Relaxed crystal structures

LiNi3O4 (I4132), relaxed in r2SCAN+U:
{"group": "I4_132", "cell": {"a": 8.259}, "sites": [["Li", "8a", 0.125, 0.125, 0.125], ["Ni", "24h", 0.125, 0.3715, 0.8785], ["O", "8b", 0.875, 0.875, 0.875], ["O", "24g", 0.125, 0.1331, 0.3831]]}

Li5Ni13O18 (I41/amd), relaxed in r2SCAN+U:
{"group": "I4_1/amd", "origin": 1, "cell": {"a": 12.225, "c": 8.365}, "sites": [["Li", "4a", 0, 0, 0], ["Li", "16h", 0, 0.1691, 0.2419], ["Ni", "4b", 0, 0, 0.5], ["Ni", "16h", 0, 0.1623, 0.7538], ["Ni", "16g", 0.1636, 0.1636, 0], ["Ni", "16g", 0.3327, 0.3327, 0], ["O", "8e", 0, 0, 0.2721], ["O", "16h", 0, 0.1641, 0.9869], ["O", "16h", 0, 0.1669, 0.5133], ["O", "32i", 0.1693, 0.17, 0.2495]]}

Li8Ni19O27 (R3m), relaxed in r2SCAN+U:
{"group": "R3m", "cell": {"a": 8.745, "c": 21.422}, "sites": [["Li", "3a", 0, 0, 0.056], ["Li", "3a", 0, 0, 0.9566], ["Li", "9b", -0.1092, 0.1092, 0.1457], ["Li", "9b", 0.1282, -0.1282, 0.9133], ["Ni", "18c", 0.3279, -0.0055, 0.0343], ["Ni", "9b", 0.2218, -0.2218, 0.1437], ["Ni", "9b", -0.2193, 0.2193, 0.9234], ["Ni", "9b", 0.1084, -0.1084, 0.2566], ["Ni", "9b", -0.1098, 0.1098, 0.8146], ["Ni", "3a", 0, 0, 0.702], ["O", "9b", 0.1185, -0.1185, 0.0884], ["O", "9b", -0.1176, 0.1176, 0.9828], ["O", "3a", 0, 0, 0.2054], ["O", "3a", 0, 0, 0.8673], ["O", "9b", -0.2243, 0.2243, 0.0892], ["O", "9b", 0.2184, -0.2184, 0.9751], ["O", "18c", 0.659, 0.6704, 0.2009], ["O", "9b", 0.1198, -0.1198, 0.4253], ["O", "9b", -0.1129, 0.1129, 0.646], ["O", "3a", 0, 0, 0.5334]]}

Li8Ni15Sn4O27 (P1), relaxed in r2SCAN+U:
{"group": "P1", "cell": {"a": 8.954, "b": 9.016, "c": 8.998, "alpha": 59.63, "beta": 60.33, "gamma": 60.09}, "sites": [["Li", "1a", 0.0833, 0.0833, 0.0833], ["Li", "1a", 1.0006, 0.9833, 0.9709], ["Li", "1a", 0.3691, 1.0218, 0.9866], ["Li", "1a", 1.0138, 0.3725, 1.0062], ["Li", "1a", 1.0016, 1.0272, 0.3706], ["Li", "1a", 0.6754, 0.0145, 0.0041], ["Li", "1a", 0.0239, 0.679, 0.0042], ["Li", "1a", 0.0284, 0.0124, 0.667], ["Sn", "1a", 0.6679, 0.6832, 0.003], ["Sn", "1a", 0.0092, 0.6806, 0.6653], ["Sn", "1a", 0.6804, 0.0034, 0.3391], ["Sn", "1a", 0.6779, 0.3512, 0.6721], ["Ni", "1a", 0.0139, 0.3415, 0.33], ["Ni", "1a", 0.015, 0.3328, 0.6756], ["Ni", "1a", 0.0146, 0.6772, 0.3231], ["Ni", "1a", 0.3324, 0.0179, 0.3306], ["Ni", "1a", 0.3327, 0.0087, 0.6805], ["Ni", "1a", 0.3315, 0.3431, 0.0087], ["Ni", "1a", 0.3361, 0.3455, 0.3343], ["Ni", "1a", 0.3373, 0.3377, 0.6785], ["Ni", "1a", 0.3316, 0.6898, -0.0034], ["Ni", "1a", 0.3333, 0.6916, 0.3276], ["Ni", "1a", 0.3418, 0.6856, 0.6721], ["Ni", "1a", 0.6701, 0.0162, 0.6728], ["Ni", "1a", 0.6786, 0.3425, 0.0024], ["Ni", "1a", 0.677, 0.3444, 0.3366], ["Ni", "1a", 0.6759, 0.6813, 0.3346], ["O", "1a", 0.1706, 0.1805, 0.1694], ["O", "1a", 0.1795, 0.1823, 0.4975], ["O", "1a", 0.1801, 0.1793, 0.8276], ["O", "1a", 0.179, 0.5062, 0.1705], ["O", "1a", 0.1707, 0.5149, 0.5059], ["O", "1a", 0.1805, 0.5176, 0.8214], ["O", "1a", 0.176, 0.83, 0.1706], ["O", "1a", 0.1775, 0.8364, 0.5046], ["O", "1a", 0.1841, 0.8405, 0.8274], ["O", "1a", 0.5083, 0.1801, 0.176], ["O", "1a", 0.5117, 0.1743, 0.4999], ["O", "1a", 0.5137, 0.1884, 0.8263], ["O", "1a", 0.5101, 0.5133, 0.1671], ["O", "1a", 0.5101, 0.511, 0.5062], ["O", "1a", 0.5012, 0.4971, 0.8467], ["O", "1a", 0.5111, 0.8381, 0.1715], ["O", "1a", 0.5012, 0.8606, 0.4862], ["O", "1a", 0.5054, 0.8538, 0.846], ["O", "1a", 0.8247, 0.1805, 0.181], ["O", "1a", 0.8284, 0.1898, 0.5099], ["O", "1a", 0.8366, 0.1895, 0.8354], ["O", "1a", 0.8263, 0.5198, 0.1728], ["O", "1a", 0.8532, 0.4992, 0.4934], ["O", "1a", 0.8509, 0.5126, 0.8462], ["O", "1a", 0.8347, 0.8447, 0.1798], ["O", "1a", 0.8495, 0.8572, 0.4984], ["O", "1a", 0.8394, 0.8387, 0.8305]]}

Li10Ni27Sn3O40 (P1), relaxed in r2SCAN+U:
{"group": "P1", "cell": {"a": 7.877, "b": 10.26, "c": 10.286, "alpha": 100.11, "beta": 70.47, "gamma": 109.23}, "sites": [["Li", "1a", 0.175, 0.1375, 0.0625], ["Li", "1a", 0.9454, 0.967, 0.9977], ["Li", "1a", 0.4487, 0.0867, 0.9989], ["Li", "1a", 0.2033, 0.3314, 0.9895], ["Li", "1a", 0.0774, 0.1459, 0.2968], ["Li", "1a", 0.3995, 0.6069, 0.0247], ["Li", "1a", 0.7732, 0.6917, 0.0041], ["Li", "1a", 0.5767, 0.8911, 0.0236], ["Li", "1a", 0.7025, 0.0553, 0.7578], ["Li", "1a", 0.7759, 0.1946, 0.5227], ["Sn", "1a", 0.503, 0.7547, 0.7567], ["Sn", "1a", 0.8879, 0.8486, 0.2614], ["Sn", "1a", 0.8959, 0.3419, 0.2585], ["Ni", "1a", 0.7957, 0.1921, 0.0028], ["Ni", "1a", 0.5843, 0.397, 0.0081], ["Ni", "1a", -0.0126, 0.5024, 0.0079], ["Ni", "1a", 0.1925, 0.8032, 0.0108], ["Ni", "1a", 0.4892, 0.2482, 0.7606], ["Ni", "1a", 0.8845, 0.3461, 0.7611], ["Ni", "1a", 0.2828, 0.446, 0.7628], ["Ni", "1a", 0.6899, 0.548, 0.7606], ["Ni", "1a", 0.0841, 0.6499, 0.762], ["Ni", "1a", 0.8923, 0.8533, 0.7589], ["Ni", "1a", 0.2866, 0.9546, 0.7638], ["Ni", "1a", 0.0924, 0.1524, 0.7593], ["Ni", "1a", -0.0158, 0.5011, 0.5138], ["Ni", "1a", 0.3911, 0.5989, 0.5061], ["Ni", "1a", 0.1835, 0.7984, 0.5082], ["Ni", "1a", 0.5887, 0.9059, 0.5121], ["Ni", "1a", -0.0123, 0.0002, 0.5161], ["Ni", "1a", 0.3886, 0.0996, 0.5102], ["Ni", "1a", 0.1871, 0.2978, 0.5097], ["Ni", "1a", 0.5886, 0.4019, 0.5124], ["Ni", "1a", 0.4834, 0.7478, 0.2529], ["Ni", "1a", 0.2988, 0.9537, 0.2539], ["Ni", "1a", 0.6869, 0.0451, 0.2569], ["Ni", "1a", 0.4813, 0.2433, 0.2548], ["Ni", "1a", 0.2948, 0.4468, 0.256], ["Ni", "1a", 0.684, 0.5471, 0.262], ["Ni", "1a", 0.0938, 0.6512, 0.2621], ["O", "1a", 0.2421, 0.1354, 0.8659], ["O", "1a", 0.6386, 0.2379, 0.893], ["O", "1a", 0.0355, 0.3303, 0.8836], ["O", "1a", 0.4478, 0.4142, 0.8693], ["O", "1a", 0.8221, 0.5132, 0.8925], ["O", "1a", 0.2288, 0.6292, 0.8727], ["O", "1a", 0.6401, 0.7236, 0.877], ["O", "1a", 0.0455, 0.8132, 0.8722], ["O", "1a", 0.4324, 0.9181, 0.8814], ["O", "1a", 0.867, 0.0357, 0.871], ["O", "1a", 0.7271, 0.3697, 0.6399], ["O", "1a", 0.1322, 0.4849, 0.6423], ["O", "1a", 0.5212, 0.5699, 0.6423], ["O", "1a", 0.9532, 0.6704, 0.6485], ["O", "1a", 0.3463, 0.7748, 0.6337], ["O", "1a", 0.7354, 0.8846, 0.6393], ["O", "1a", 0.1401, 0.9712, 0.6321], ["O", "1a", 0.5278, 0.0837, 0.641], ["O", "1a", 0.9574, 0.1765, 0.6436], ["O", "1a", 0.3266, 0.2719, 0.638], ["O", "1a", 0.2412, 0.1257, 0.3902], ["O", "1a", 0.6388, 0.2272, 0.3815], ["O", "1a", 0.0425, 0.3297, 0.3874], ["O", "1a", 0.4373, 0.4233, 0.3883], ["O", "1a", 0.8395, 0.5123, 0.3816], ["O", "1a", 0.2362, 0.6228, 0.3878], ["O", "1a", 0.6296, 0.7267, 0.3753], ["O", "1a", 0.0501, 0.8342, 0.3778], ["O", "1a", 0.4376, 0.9233, 0.3874], ["O", "1a", 0.8332, 0.0189, 0.3896], ["O", "1a", 0.7459, 0.373, 0.1375], ["O", "1a", 0.1333, 0.4743, 0.1371], ["O", "1a", 0.541, 0.5578, 0.1314], ["O", "1a", 0.9409, 0.6735, 0.1422], ["O", "1a", 0.3328, 0.773, 0.1374], ["O", "1a", 0.7368, 0.8683, 0.1404], ["O", "1a", 0.1334, 0.9711, 0.1367], ["O", "1a", 0.5503, 0.075, 0.1364], ["O", "1a", 0.9384, 0.1725, 0.1361], ["O", "1a", 0.3606, 0.2827, 0.1249]]}

LiNi3O4 (I4122), relaxed in HSE06:
{"group": "I4_122", "cell": {"a": 8.372, "c": 7.97}, "sites": [["Li", "8e", 0.1326, 0.8674, 0], ["Ni", "8e", 0.371, 0.629, 0], ["Ni", "16g", 0.1221, 0.1222, 0.2468], ["O", "8d", 0.1406, 0.1406, 0], ["O", "8d", 0.3766, 0.3766, 0], ["O", "16g", 0.111, 0.6248, 0.4966]]}

LiNi2O4 (P2/m), relaxed in r2SCAN+U:
{"group": "P2/m", "cell": {"a": 4.965, "b": 2.779, "c": 5.066, "beta": 108.89}, "sites": [["Li", "1f", 0, 0.5, 0.5], ["Ni", "1a", 0, 0, 0], ["Ni", "1e", 0.5, 0.5, 0], ["O", "2n", 0.2062, 0.5, 0.2165], ["O", "2m", 0.7426, 0, 0.1962]]}

Li5Ni13O18 (C2/m), relaxed in r2SCAN+U:
{"group": "C2/m", "cell": {"a": 37.587, "b": 2.866, "c": 5.881, "beta": 94.59}, "sites": [["Li", "2a", 0, 0, 0], ["Li", "4i", 0.1112, 0, 0.5573], ["Li", "4i", 0.222, 0, 0.1038], ["Ni", "2c", 0, 0, 0.5], ["Ni", "4i", 0.1112, 0, 0.0564], ["Ni", "4i", 0.2223, 0, 0.6145], ["Ni", "4i", 0.333, 0, 0.1649], ["Ni", "4i", 0.3333, 0, 0.6649], ["Ni", "4i", 0.4444, 0, 0.2217], ["Ni", "4i", 0.4444, 0, 0.7217], ["O", "4i", 0.4999, 0, 0.2814], ["O", "4i", 0.6113, 0, 0.275], ["O", "4i", 0.6112, 0, 0.8379], ["O", "4i", 0.7217, 0, 0.3954], ["O", "4i", 0.7227, 0, 0.8319], ["O", "4i", 0.8339, 0, 0.4148], ["O", "4i", 0.8326, 0, 0.9149], ["O", "4i", 0.9437, 0, 0.4717], ["O", "4i", 0.9451, 0, 0.9718]]}
